Relaxed structures from a DFT study of interstitial H near the interface of nitrided SiO2 on 4H-SiC(11-20)

They can include metastable forms and reference structures, such as a clean host or a free molecule. Learned potentials proposed many of the starting structures, and made any amorphous part.

A periodic cell (C68H5N12O60Si107, charge +1), relaxed in HSE06:
252
Lattice="10.6618 0 0 0 10.0772 0 0.2082 1.0451 27.3764" pbc="T T T"
Si 2.607 0.204 0.572
C 2.717 2.145 0.567
Si 0.941 2.89 0.643
Si 8.025 0.413 0.727
Si 9.944 5.388 0.681
Si 6.239 7.826 0.705
Si 0.904 7.862 0.749
C 6.311 9.695 0.704
Si 6.266 2.854 0.791
Si 4.599 5.267 0.793
N 7.848 2.156 0.927
N 6.214 4.607 0.916
N 0.873 4.651 0.861
N 4.652 7.038 0.895
N 10.001 7.14 0.909
N 0.996 9.618 0.857
Si 3.591 7.846 1.967
C 0.04 2.134 2.141
C 8.937 4.67 2.132
C 3.619 9.687 2.107
Si 0.071 0.247 2.181
Si 5.388 0.276 2.193
Si 3.579 2.739 2.208
Si 8.909 2.778 2.188
C 3.588 4.646 2.237
Si 1.817 5.269 2.203
Si 7.17 5.277 2.213
C 1.879 7.167 2.196
C 7.198 7.169 2.164
Si 8.983 7.802 2.195
C 8.961 9.702 2.162
C 5.345 2.149 2.252
H 3.458 7.136 3.507
Si 2.715 0.214 3.722
Si 8.071 0.247 3.739
C 2.695 2.111 3.732
Si 0.918 2.751 3.729
Si 9.824 5.281 3.733
Si 6.305 7.819 3.721
C 0.939 9.688 3.743
C 6.274 9.692 3.726
C 8.065 2.145 3.757
Si 6.277 2.751 3.773
C 6.299 4.644 3.77
C 0.941 4.652 3.751
Si 4.516 5.196 3.797
C 4.514 7.116 3.85
C 9.837 7.183 3.753
Si 0.957 7.805 3.762
Si 0.058 0.24 5.292
Si 5.397 0.238 5.286
C 0.05 2.133 5.277
C 5.382 2.127 5.293
Si 3.598 2.732 5.293
Si 8.938 2.758 5.299
C 3.604 4.62 5.31
C 8.941 4.65 5.276
Si 1.829 5.264 5.298
Si 7.168 5.276 5.303
C 1.855 7.169 5.29
C 7.152 7.175 5.264
Si 8.945 7.799 5.289
C 3.618 9.68 5.271
C 8.942 9.685 5.277
Si 3.621 7.809 5.404
C 2.713 2.124 6.827
C 8.048 2.133 6.829
Si 0.938 2.752 6.826
Si 6.272 2.755 6.833
C 0.943 4.642 6.826
C 6.277 4.645 6.83
Si 4.5 5.261 6.849
Si 9.831 5.275 6.825
C 9.83 7.169 6.817
Si 0.944 7.793 6.83
Si 6.287 7.797 6.83
C 0.945 9.681 6.826
C 6.278 9.682 6.814
Si 2.717 10.314 6.832
Si 8.056 10.317 6.826
C 4.516 7.161 6.874
C 7.177 7.169 8.347
C 5.379 2.132 8.354
C 10.713 2.128 8.357
Si 3.604 2.751 8.376
Si 8.937 2.753 8.373
C 3.605 4.64 8.368
C 8.941 4.642 8.356
Si 1.83 5.272 8.368
Si 7.168 5.276 8.369
C 1.839 7.168 8.352
Si 3.613 7.794 8.398
Si 8.95 7.794 8.362
C 3.61 9.683 8.362
C 8.945 9.682 8.356
Si 5.388 10.316 8.357
Si 10.719 10.313 8.378
C 2.711 2.129 9.912
C 8.042 2.131 9.905
Si 0.932 2.748 9.905
Si 6.267 2.758 9.893
C 0.939 4.638 9.893
C 6.274 4.647 9.894
Si 4.501 5.275 9.905
Si 9.826 5.27 9.902
C 4.514 7.171 9.913
C 9.843 7.165 9.883
Si 0.956 7.79 9.894
Si 6.289 7.796 9.888
C 0.948 9.679 9.919
C 6.28 9.683 9.877
Si 2.722 10.312 9.915
Si 8.057 10.315 9.901
C 5.381 2.143 11.414
C 10.703 2.123 11.432
C 8.924 4.635 11.438
C 3.619 4.651 11.43
Si 1.835 5.263 11.427
Si 7.153 5.282 11.437
C 1.854 7.169 11.405
C 7.182 7.177 11.406
Si 8.968 7.795 11.421
C 8.942 9.687 11.433
Si 5.4 10.319 11.413
Si 8.92 2.741 11.46
Si 3.592 2.759 11.458
Si 3.634 7.794 11.457
C 3.614 9.691 11.451
Si 10.719 10.304 11.476
C 9.894 7.166 12.941
C 6.297 9.688 12.944
C 2.665 2.14 13.03
C 8.019 2.122 13.029
Si 0.89 2.716 13.002
Si 6.251 2.766 12.971
C 0.93 4.619 12.963
C 6.267 4.657 13.006
Si 4.482 5.285 12.992
Si 9.846 5.28 12.95
C 4.558 7.168 13.01
Si 0.999 7.785 12.962
Si 6.324 7.793 12.967
Si 2.707 10.334 12.999
Si 8.074 10.295 13.004
C 0.953 9.673 13.069
N 5.22 2.137 14.237
N 2.02 7.1 14.217
N 10.572 1.999 14.305
N 3.489 4.621 14.295
N 7.332 7.133 14.253
N 9.015 9.574 14.331
Si 1.883 5.368 14.395
Si 8.941 7.813 14.419
Si 5.348 10.454 14.363
Si 8.994 2.764 14.524
Si 3.644 2.871 14.461
C 9.001 4.666 14.532
Si 7.246 5.378 14.454
Si 3.59 7.819 14.473
C 3.651 9.684 14.47
Si 10.599 10.327 14.558
H 3.144 10.04 15.375
O 6.343 10.118 15.577
O 0.917 5.157 15.707
O 9.648 7.11 15.724
H 8.416 2.268 15.79
O 6.464 4.94 15.794
Si 9.982 5.504 15.902
O 4.169 7.321 15.9
O 3.153 2.523 15.987
O 0.439 9.906 16.075
O 4.158 4.681 17.105
Si 5.737 5.053 17.215
Si 6.379 10.016 17.161
Si 3.338 3.326 17.402
O 9.544 5.071 17.395
Si 4.627 7.594 17.423
O 5.12 9.119 17.609
O 7.751 9.335 17.598
Si 0.529 9.975 17.71
O 6.398 1.412 17.767
O 5.831 6.566 17.753
O 0.409 1.446 18.119
O 1.903 3.581 18.066
O 6.407 4.001 18.23
O 1.941 9.418 18.266
O 4.22 2.515 18.5
O 3.419 7.33 18.458
O 10.064 9.165 18.557
Si 5.826 2.573 18.702
Si 0.944 2.672 18.998
Si 9.869 5.027 18.975
Si 8.517 9.292 19.011
O 0.431 6.038 19.317
Si 2.736 8.496 19.337
O 10.313 3.54 19.417
O 7.897 8.032 19.803
O 8.614 5.497 19.893
O 8.256 10.595 19.946
O 3.933 9.3 20.061
O 6.303 2.341 20.211
O 1.804 2.188 20.274
O 1.784 7.896 20.502
Si 0.658 6.777 20.741
Si 8.434 6.864 20.761
Si 7.195 1.217 20.954
O 9.9 7.385 21.239
O 6.13 10.165 21.448
Si 4.552 9.785 21.462
Si 2.348 1.85 21.735
O 3.727 1.037 21.826
O 1.034 5.701 21.9
O 7.463 6.626 22.025
O 8.037 1.973 22.119
O 1.167 1.002 22.466
O 4.305 8.603 22.54
O 2.67 3.17 22.624
O 9.672 4.119 22.658
O 6.994 4.229 22.949
Si 8.312 3.283 23.033
Si 0.181 5.15 23.16
Si 6.839 5.807 23.283
O 5.307 6.324 23.559
Si 4.938 7.898 23.834
O 10.196 6.358 23.99
O 6.387 8.547 24.075
Si 1.019 10.865 24.054
Si 2.326 3.395 24.182
O 1.204 4.532 24.24
O 10.139 10.744 24.447
O 1.889 9.596 24.513
O 8.564 2.792 24.567
O 7.692 6 24.661
O 1.672 2.059 24.817
O 8.898 8.262 25.047
O 7.567 10.524 25.041
O 3.6 3.759 25.096
Si 9.101 6.661 25.108
O 3.999 8.239 25.131
Si 8.892 1.349 25.191
Si 7.446 8.935 25.192
Si 2.833 9.184 25.742
Si 4.044 4.002 26.617
O 9.531 6.137 26.586
O 6.938 8.399 26.63
O 3.376 10.491 26.62
O 9.172 1.344 26.783
O 5.591 3.482 26.846
H 0.409 3.626 26.785
O 1.88 8.389 26.791
O 4.112 5.626 26.866
H 5.987 11.081 27.183

A periodic cell (C68H5N12O60Si107, net moment 1 μB), relaxed in HSE06:
252
Lattice="10.6618 0 0 0 10.0772 0 0.2082 1.0451 27.3764" pbc="T T T"
Si 2.643 0.134 0.61
C 2.739 2.092 0.571
Si 0.955 2.826 0.638
Si 8.034 0.379 0.745
Si 9.967 5.356 0.696
Si 0.936 7.823 0.7
Si 6.267 7.787 0.716
C 6.328 9.661 0.717
Si 6.287 2.818 0.805
N 0.881 4.581 0.833
Si 4.637 5.244 0.783
N 7.871 2.123 0.932
N 6.25 4.566 0.913
N 4.715 6.994 0.882
N 10.039 7.104 0.948
N 1.014 9.573 0.878
C 2.034 7.038 1.957
C 0.05 2.104 2.145
C 8.952 4.644 2.139
Si 1.861 5.199 2.149
Si 3.735 7.72 2.146
C 3.636 9.626 2.129
Si 0.081 0.219 2.185
Si 5.394 0.234 2.212
Si 3.605 2.703 2.208
Si 8.924 2.755 2.195
C 3.62 4.588 2.216
Si 7.185 5.259 2.217
C 7.231 7.147 2.176
Si 8.996 7.78 2.206
C 8.974 9.679 2.179
C 5.365 2.111 2.261
H 1.643 7.414 2.903
Si 2.733 0.2 3.717
C 2.704 2.1 3.733
Si 0.927 2.742 3.731
C 0.956 4.654 3.73
Si 9.833 5.266 3.737
Si 6.303 7.779 3.747
C 6.29 9.67 3.743
Si 8.068 0.239 3.753
C 8.071 2.139 3.766
Si 6.28 2.75 3.777
C 6.293 4.644 3.771
Si 4.501 5.251 3.763
C 4.514 7.155 3.755
C 9.763 7.154 3.788
C 0.938 9.747 3.764
Si 0.633 8.016 4.287
Si 5.396 0.227 5.284
Si 0.043 0.253 5.329
C 5.384 2.123 5.299
C 0.047 2.15 5.294
Si 3.603 2.74 5.282
Si 8.937 2.76 5.307
C 3.607 4.631 5.293
C 8.941 4.646 5.284
Si 1.83 5.264 5.286
Si 7.163 5.276 5.305
C 1.859 7.151 5.341
C 7.149 7.168 5.304
Si 3.623 7.789 5.288
Si 8.917 7.806 5.339
C 3.613 9.675 5.273
C 8.922 9.699 5.302
C 2.716 2.132 6.826
C 8.043 2.137 6.844
Si 0.939 2.76 6.831
Si 6.267 2.756 6.835
C 0.942 4.646 6.828
C 6.271 4.643 6.836
Si 4.493 5.272 6.831
Si 9.826 5.273 6.832
C 4.491 7.167 6.835
Si 6.262 7.793 6.832
C 6.267 9.681 6.829
Si 2.721 10.316 6.829
Si 8.04 10.323 6.838
C 9.82 7.161 6.856
Si 0.93 7.809 6.862
C 0.949 9.701 6.863
C 5.375 2.133 8.363
C 10.708 2.136 8.37
Si 3.6 2.757 8.37
Si 8.931 2.756 8.381
C 3.602 4.646 8.366
C 8.934 4.641 8.369
Si 1.827 5.28 8.366
Si 7.16 5.278 8.368
C 1.832 7.173 8.382
C 7.161 7.171 8.359
Si 3.604 7.796 8.373
Si 8.936 7.794 8.378
C 3.606 9.685 8.368
C 8.939 9.686 8.372
Si 5.381 10.317 8.361
Si 10.716 10.322 8.394
C 2.706 2.133 9.915
C 8.037 2.132 9.917
Si 0.928 2.753 9.909
Si 6.261 2.76 9.895
C 0.934 4.642 9.899
C 6.269 4.649 9.902
Si 4.495 5.28 9.898
Si 9.82 5.273 9.905
C 4.506 7.176 9.907
C 9.835 7.168 9.902
Si 0.95 7.794 9.908
Si 6.28 7.799 9.891
C 0.942 9.683 9.938
C 6.275 9.686 9.888
Si 2.718 10.314 9.914
Si 8.051 10.317 9.908
C 5.376 2.146 11.422
C 10.698 2.127 11.442
C 8.919 4.638 11.447
C 3.615 4.655 11.432
Si 1.83 5.267 11.428
Si 7.148 5.284 11.437
C 1.849 7.173 11.422
C 7.176 7.18 11.416
Si 8.962 7.798 11.43
C 8.938 9.69 11.447
Si 5.395 10.322 11.416
Si 8.915 2.744 11.465
Si 3.588 2.763 11.456
Si 3.628 7.797 11.45
C 3.609 9.694 11.457
Si 10.714 10.307 11.485
C 2.661 2.143 13.035
C 8.015 2.125 13.039
Si 0.885 2.719 13.006
Si 6.247 2.769 12.974
C 0.927 4.623 12.97
C 6.262 4.659 13.013
Si 4.478 5.288 12.99
Si 9.842 5.283 12.953
C 4.554 7.17 13.011
C 9.89 7.169 12.955
Si 0.996 7.788 12.972
Si 6.319 7.795 12.97
C 6.293 9.691 12.953
Si 2.704 10.336 13.002
Si 8.07 10.297 13.011
C 0.949 9.677 13.082
N 5.218 2.141 14.244
N 2.016 7.104 14.232
N 10.569 2.003 14.316
N 3.486 4.624 14.3
N 7.326 7.137 14.263
N 9.01 9.577 14.345
Si 1.879 5.371 14.398
Si 8.936 7.815 14.427
Si 5.345 10.458 14.366
Si 8.99 2.767 14.528
Si 3.64 2.874 14.459
C 8.998 4.669 14.537
Si 7.243 5.381 14.455
Si 3.588 7.821 14.471
C 3.649 9.687 14.476
Si 10.596 10.331 14.563
H 3.14 10.041 15.38
O 6.339 10.128 15.585
O 0.914 5.16 15.713
O 9.64 7.111 15.736
H 8.415 2.276 15.798
O 6.47 4.939 15.802
Si 9.979 5.505 15.904
O 4.177 7.323 15.9
O 3.155 2.525 15.99
O 0.439 9.912 16.084
O 4.164 4.684 17.111
Si 5.742 5.054 17.219
Si 6.382 10.017 17.165
Si 3.344 3.328 17.401
O 9.546 5.068 17.4
Si 4.63 7.594 17.421
O 5.123 9.119 17.614
O 7.752 9.331 17.603
Si 0.533 9.98 17.716
O 6.404 1.41 17.781
O 5.833 6.568 17.759
O 0.417 1.449 18.131
O 1.909 3.588 18.063
O 6.41 4.003 18.238
O 1.945 9.422 18.273
O 4.225 2.517 18.5
O 3.42 7.331 18.455
O 10.067 9.169 18.563
Si 5.831 2.574 18.71
Si 0.959 2.679 19.003
Si 9.88 5.03 18.977
Si 8.519 9.291 19.015
O 0.44 6.045 19.313
Si 2.745 8.498 19.339
O 10.329 3.545 19.424
O 7.905 8.03 19.81
O 8.627 5.499 19.898
O 8.254 10.595 19.945
O 3.947 9.294 20.061
O 6.307 2.344 20.22
O 1.836 2.201 20.268
O 1.794 7.897 20.504
Si 0.669 6.777 20.742
Si 8.446 6.863 20.77
Si 7.201 1.218 20.962
O 9.913 7.39 21.238
Si 4.559 9.77 21.471
O 6.135 10.168 21.453
Si 2.359 1.856 21.738
O 3.719 1.012 21.836
O 1.046 5.696 21.89
O 7.481 6.617 22.032
O 8.057 1.966 22.118
O 1.147 1.04 22.448
O 4.334 8.572 22.53
O 2.707 3.169 22.623
O 9.713 4.094 22.661
Si 8.348 3.268 23.044
O 7.033 4.217 22.951
Si 0.211 5.139 23.164
Si 6.864 5.793 23.295
O 5.328 6.3 23.554
Si 4.952 7.872 23.841
O 10.209 6.338 23.986
Si 1.042 10.872 24.04
O 6.394 8.526 24.091
Si 2.363 3.393 24.187
O 1.258 4.549 24.232
O 1.978 9.63 24.425
O 10.173 10.716 24.462
O 8.606 2.769 24.57
O 7.714 5.986 24.668
O 1.672 2.072 24.805
O 8.922 8.25 25.008
O 7.594 10.509 25.007
O 3.641 3.723 25.1
Si 9.124 6.653 25.115
O 3.994 8.2 25.117
Si 8.92 1.322 25.202
Si 7.472 8.922 25.193
Si 2.833 9.169 25.711
Si 4.069 3.96 26.635
O 9.55 6.135 26.589
O 7.014 8.391 26.639
O 3.377 10.442 26.622
O 1.772 8.393 26.653
O 9.178 1.302 26.791
H 0.426 3.534 26.784
O 5.617 3.438 26.855
O 4.148 5.585 26.857
H 5.998 11.047 27.201

A periodic cell (C68H5N12O60Si107, net moment 1 μB), relaxed in HSE06:
252
Lattice="10.6618 0 0 0 10.0772 0 0.2082 1.0451 27.3764" pbc="T T T"
Si 2.632 0.169 0.612
C 2.722 2.126 0.577
Si 8.013 0.402 0.742
Si 0.949 2.88 0.654
Si 9.952 5.383 0.694
Si 6.201 7.813 0.727
C 6.303 9.686 0.718
Si 6.263 2.85 0.803
Si 4.593 5.279 0.791
Si 0.931 7.845 0.778
N 7.847 2.148 0.93
N 0.873 4.639 0.868
N 6.213 4.6 0.915
N 4.632 7.031 0.923
N 10.013 7.132 0.916
N 1.005 9.604 0.867
C 0.038 2.123 2.144
C 8.932 4.665 2.134
C 3.62 9.659 2.137
Si 0.074 0.237 2.183
Si 5.379 0.26 2.214
Si 3.582 2.732 2.212
Si 8.91 2.775 2.19
C 3.587 4.62 2.217
Si 1.82 5.263 2.221
Si 7.163 5.28 2.213
C 1.876 7.158 2.226
C 7.209 7.167 2.165
Si 3.654 7.758 2.214
Si 8.982 7.795 2.193
C 8.963 9.697 2.167
C 5.347 2.14 2.261
Si 2.72 0.216 3.719
Si 8.071 0.247 3.743
C 2.691 2.112 3.737
Si 0.913 2.741 3.732
Si 9.816 5.277 3.734
Si 6.309 7.798 3.741
C 6.29 9.689 3.739
C 8.063 2.149 3.761
Si 6.271 2.765 3.774
C 0.916 4.626 3.757
C 6.283 4.658 3.77
Si 4.481 5.267 3.772
H 2.72 6.064 3.77
C 4.526 7.182 3.776
C 9.83 7.18 3.76
Si 0.95 7.801 3.763
C 0.937 9.689 3.75
Si 0.059 0.238 5.292
Si 5.397 0.237 5.279
C 0.047 2.129 5.285
C 5.383 2.128 5.296
Si 3.601 2.738 5.285
Si 8.938 2.76 5.297
C 3.615 4.619 5.315
C 8.937 4.649 5.281
Si 1.835 5.267 5.28
Si 7.163 5.28 5.297
C 1.841 7.179 5.299
C 7.178 7.174 5.283
Si 3.626 7.804 5.303
Si 8.951 7.797 5.293
C 3.616 9.688 5.272
C 8.945 9.686 5.284
C 2.714 2.127 6.827
C 8.047 2.134 6.832
Si 0.94 2.755 6.82
Si 6.271 2.758 6.827
C 0.943 4.644 6.825
C 6.277 4.647 6.832
Si 4.501 5.271 6.835
Si 9.833 5.277 6.819
C 4.508 7.169 6.834
C 9.838 7.171 6.825
Si 0.948 7.798 6.833
Si 6.283 7.796 6.817
C 0.947 9.685 6.832
C 6.279 9.684 6.816
Si 2.722 10.315 6.82
Si 8.055 10.318 6.822
C 7.175 7.172 8.347
Si 5.388 10.318 8.349
C 5.379 2.134 8.355
C 10.713 2.131 8.359
Si 3.604 2.756 8.366
Si 8.938 2.756 8.368
C 3.607 4.645 8.365
C 8.941 4.645 8.357
Si 1.832 5.275 8.357
Si 7.168 5.279 8.361
C 1.843 7.17 8.354
Si 3.618 7.796 8.366
Si 8.949 7.795 8.356
C 3.612 9.685 8.359
C 8.946 9.684 8.358
Si 10.72 10.316 8.373
C 2.712 2.132 9.91
C 8.043 2.133 9.905
Si 0.933 2.751 9.899
Si 6.267 2.761 9.886
C 0.94 4.64 9.892
C 6.275 4.649 9.894
Si 4.501 5.279 9.894
Si 9.827 5.272 9.895
C 4.515 7.175 9.901
C 9.844 7.167 9.883
Si 0.959 7.792 9.887
Si 6.29 7.798 9.88
C 0.95 9.682 9.919
C 6.281 9.686 9.876
Si 2.725 10.314 9.905
Si 8.057 10.317 9.895
C 5.382 2.145 11.414
C 10.704 2.126 11.432
Si 3.594 2.762 11.45
C 8.925 4.638 11.437
C 3.621 4.654 11.427
Si 1.836 5.265 11.419
Si 7.154 5.284 11.429
C 1.856 7.172 11.404
C 7.183 7.18 11.405
Si 3.635 7.796 11.442
Si 8.969 7.797 11.415
C 3.615 9.693 11.447
C 8.944 9.689 11.433
Si 5.401 10.322 11.406
Si 8.921 2.743 11.454
Si 10.72 10.306 11.47
Si 9.847 5.282 12.944
C 9.896 7.168 12.94
C 6.299 9.69 12.942
C 2.666 2.142 13.027
C 8.02 2.124 13.028
Si 0.89 2.717 12.996
Si 6.251 2.768 12.966
C 0.932 4.622 12.961
C 6.268 4.659 13.005
Si 4.483 5.287 12.984
C 4.56 7.17 13.004
Si 1.001 7.787 12.957
Si 6.325 7.795 12.96
Si 2.709 10.335 12.992
Si 8.076 10.297 12.999
C 0.954 9.675 13.068
N 5.222 2.139 14.238
N 2.021 7.103 14.216
N 10.574 2.001 14.306
N 3.491 4.623 14.293
N 7.332 7.136 14.252
N 9.016 9.576 14.332
Si 1.884 5.37 14.389
Si 7.247 5.381 14.448
Si 8.942 7.814 14.413
Si 5.349 10.456 14.357
Si 8.995 2.765 14.519
Si 3.644 2.873 14.454
C 9.002 4.668 14.53
Si 3.591 7.821 14.463
C 3.653 9.686 14.465
Si 10.6 10.329 14.553
H 3.144 10.041 15.37
O 6.34 10.12 15.576
O 0.92 5.16 15.705
O 9.647 7.112 15.723
H 8.419 2.273 15.788
O 6.466 4.943 15.793
Si 9.984 5.505 15.896
O 4.169 7.325 15.896
O 3.152 2.527 15.984
O 0.439 9.911 16.076
O 4.157 4.682 17.106
Si 5.737 5.055 17.209
Si 6.379 10.017 17.157
Si 3.338 3.325 17.399
O 9.551 5.075 17.394
Si 4.625 7.596 17.418
O 5.12 9.12 17.609
O 7.749 9.333 17.598
Si 0.529 9.976 17.71
O 6.403 1.413 17.765
O 5.828 6.568 17.75
O 0.413 1.445 18.127
O 1.908 3.577 18.074
O 6.407 4.003 18.227
O 1.939 9.417 18.269
O 4.223 2.512 18.494
O 3.419 7.332 18.455
O 10.062 9.166 18.555
Si 5.829 2.573 18.699
Si 0.948 2.671 19.009
Si 9.874 5.03 18.973
Si 8.515 9.292 19.011
O 0.437 6.037 19.32
Si 2.738 8.497 19.339
O 10.316 3.541 19.416
O 7.896 8.031 19.803
O 8.619 5.501 19.889
O 8.254 10.596 19.944
O 3.936 9.298 20.062
O 6.306 2.344 20.207
O 1.798 2.187 20.29
O 1.787 7.894 20.503
Si 0.659 6.776 20.746
Si 8.434 6.864 20.764
Si 7.197 1.22 20.956
O 9.901 7.392 21.232
O 6.131 10.168 21.445
Si 4.553 9.783 21.468
O 3.728 1.037 21.823
Si 2.344 1.844 21.755
O 1.03 5.704 21.905
O 7.466 6.62 22.024
O 8.042 1.978 22.113
O 1.172 0.985 22.481
O 4.312 8.598 22.539
O 2.665 3.164 22.639
O 9.678 4.118 22.664
O 7 4.228 22.948
Si 8.318 3.282 23.042
Si 0.18 5.154 23.174
Si 6.842 5.806 23.291
O 5.308 6.321 23.552
Si 4.939 7.894 23.844
O 10.188 6.364 23.992
O 6.391 8.537 24.074
Si 1.02 10.853 24.076
Si 2.325 3.393 24.202
O 1.211 4.542 24.245
O 10.134 10.734 24.45
O 1.9 9.596 24.533
O 8.567 2.781 24.567
O 7.696 5.994 24.663
O 1.652 2.064 24.823
O 7.561 10.52 25.03
O 3.602 3.746 25.107
Si 9.101 6.662 25.125
O 3.998 8.234 25.129
O 8.886 8.26 25.06
Si 8.888 1.337 25.203
Si 7.432 8.933 25.212
Si 2.843 9.178 25.774
Si 4.045 3.993 26.637
O 9.537 6.131 26.591
O 6.911 8.403 26.638
O 3.385 10.489 26.626
O 9.16 1.331 26.789
H 0.418 3.614 26.794
O 1.882 8.375 26.8
O 5.593 3.472 26.852
O 4.12 5.619 26.857
H 5.972 11.077 27.205
